Relaxed surfaces of TaMo5 (C2/m)

Miller indices refer to the conventional cell with roughly a = 10.0 Å, b = 3.1 Å, c = 6.3 Å, beta = 108.4°. A slab's termination, or an adsorbate's site, needn't be the most stable one. Unless it was free, the lattice is the bulk crystal's, which may come from another functional.

A (71-1) slab (80 Mo and 16 Ta atoms), relaxed in PBEsol:
96
Lattice="10.3333 0 0 0.9664 14.0648 0 0 0 25.2429" pbc="T T F"
Ta 10.32 0.068 7.665
Mo 4.422 10.174 7.845
Mo 3.89 3.173 7.852
Mo 8.105 6.56 8.107
Mo 8.704 13.593 8.08
Mo 1.491 2.744 8.263
Mo 2.027 9.791 8.272
Mo 5.613 6.05 8.449
Mo 6.082 13.117 8.467
Mo 9.159 2.237 8.618
Ta 2.916 5.458 8.747
Mo 9.632 9.277 8.676
Ta 3.402 12.493 8.709
Mo 6.613 1.644 8.97
Mo 7.059 8.667 8.98
Mo 10.619 4.905 9.216
Mo 11.079 11.96 9.197
Mo 3.861 1.152 9.374
Mo 4.35 8.17 9.362
Mo 7.974 4.444 9.588
Mo 8.468 11.451 9.57
Mo 1.677 7.666 9.824
Mo 1.19 0.631 9.86
Ta 5.276 3.868 9.992
Ta 5.752 10.899 9.993
Mo 9.374 7.126 10.207
Mo 8.859 0.083 10.272
Mo 2.616 3.353 10.518
Mo 3.086 10.377 10.491
Mo 6.701 6.606 10.694
Mo 7.181 13.638 10.674
Mo 10.34 2.839 10.896
Mo 10.811 9.863 10.874
Mo 4.07 6.074 11.119
Mo 4.545 13.107 11.121
Ta 7.677 2.303 11.331
Ta 8.155 9.325 11.322
Mo 1.427 5.536 11.518
Mo 1.91 12.559 11.53
Mo 5.014 1.752 11.757
Mo 5.49 8.796 11.771
Mo 9.116 5.024 11.951
Mo 9.59 12.053 11.969
Mo 2.417 1.257 12.19
Mo 2.898 8.288 12.155
Mo 6.478 4.503 12.425
Mo 6.962 11.544 12.413
Ta 10.09 0.723 12.637
Ta 10.578 7.758 12.606
Mo 3.856 3.978 12.818
Mo 4.339 11.002 12.83
Mo 7.437 0.193 13.088
Mo 7.917 7.224 13.053
Mo 1.219 3.457 13.292
Mo 1.711 10.493 13.274
Mo 5.321 6.729 13.486
Mo 5.811 13.75 13.472
Mo 8.907 2.945 13.725
Mo 9.391 9.987 13.712
Ta 2.657 6.178 13.912
Ta 3.146 13.221 13.921
Mo 6.265 2.407 14.124
Mo 6.756 9.439 14.122
Mo 10.328 5.642 14.347
Mo 10.823 12.683 14.369
Mo 3.634 1.875 14.548
Mo 4.12 8.908 14.569
Mo 7.719 5.128 14.725
Mo 8.215 12.169 14.752
Mo 0.96 1.355 15.036
Mo 1.475 8.398 14.971
Ta 5.059 4.613 15.251
Ta 5.548 11.647 15.25
Mo 8.657 0.816 15.419
Mo 9.144 7.85 15.383
Mo 2.36 4.038 15.655
Mo 2.833 11.095 15.673
Mo 5.985 0.311 15.881
Mo 6.473 7.33 15.869
Mo 10.049 3.576 16.027
Mo 10.555 10.586 16.046
Mo 3.722 6.837 16.273
Mo 4.242 13.879 16.263
Ta 7.418 3.023 16.495
Ta 7.899 10.053 16.534
Mo 1.176 6.244 16.625
Mo 1.669 13.269 16.567
Mo 4.721 2.431 16.794
Mo 5.219 9.429 16.775
Mo 8.844 5.737 16.98
Mo 9.274 12.755 16.971
Mo 2.23 1.921 17.136
Mo 2.597 8.953 17.163
Mo 6.444 5.308 17.391
Mo 6.879 12.372 17.398
Ta 10.347 8.413 17.577

A (312) slab (35 Mo and 7 Ta atoms), relaxed in PBEsol:
42
Lattice="6.8692 0 0 2.8891 8.4338 0 0 0 25.714" pbc="T T F"
Mo 4.725 0.746 7.731
Mo 6.115 4.958 7.729
Ta 2.156 1.615 8.098
Mo 3.609 5.83 8.194
Mo 6.453 2.547 8.64
Mo 7.877 6.675 8.594
Mo 3.947 3.365 9.102
Mo 5.448 7.549 9.091
Mo 1.457 4.212 9.539
Ta 2.903 8.431 9.492
Mo 4.338 0.885 10.145
Mo 5.778 5.07 10.147
Mo 1.823 1.735 10.686
Mo 3.275 5.943 10.67
Mo 6.155 2.597 11.219
Ta 7.606 6.821 11.231
Mo 3.606 3.456 11.744
Mo 5.05 7.716 11.765
Mo 6.533 0.132 12.325
Mo 7.976 4.317 12.307
Mo 3.977 0.993 12.857
Ta 5.422 5.21 12.857
Mo 1.422 1.855 13.389
Mo 2.867 6.103 13.407
Mo 5.794 2.704 13.949
Mo 7.238 6.964 13.97
Ta 3.238 3.599 14.483
Mo 4.689 7.823 14.495
Mo 6.132 0.251 15.028
Mo 7.568 4.477 15.044
Mo 3.617 1.101 15.569
Mo 5.066 5.35 15.567
Ta 1.072 1.989 16.222
Mo 2.517 6.208 16.175
Mo 5.395 2.871 16.623
Mo 6.897 7.055 16.612
Mo 2.967 3.745 17.12
Mo 4.391 7.873 17.074
Mo 7.235 4.59 17.52
Ta 5.799 0.371 17.616
Mo 3.229 1.24 17.983
Mo 4.728 5.462 17.985
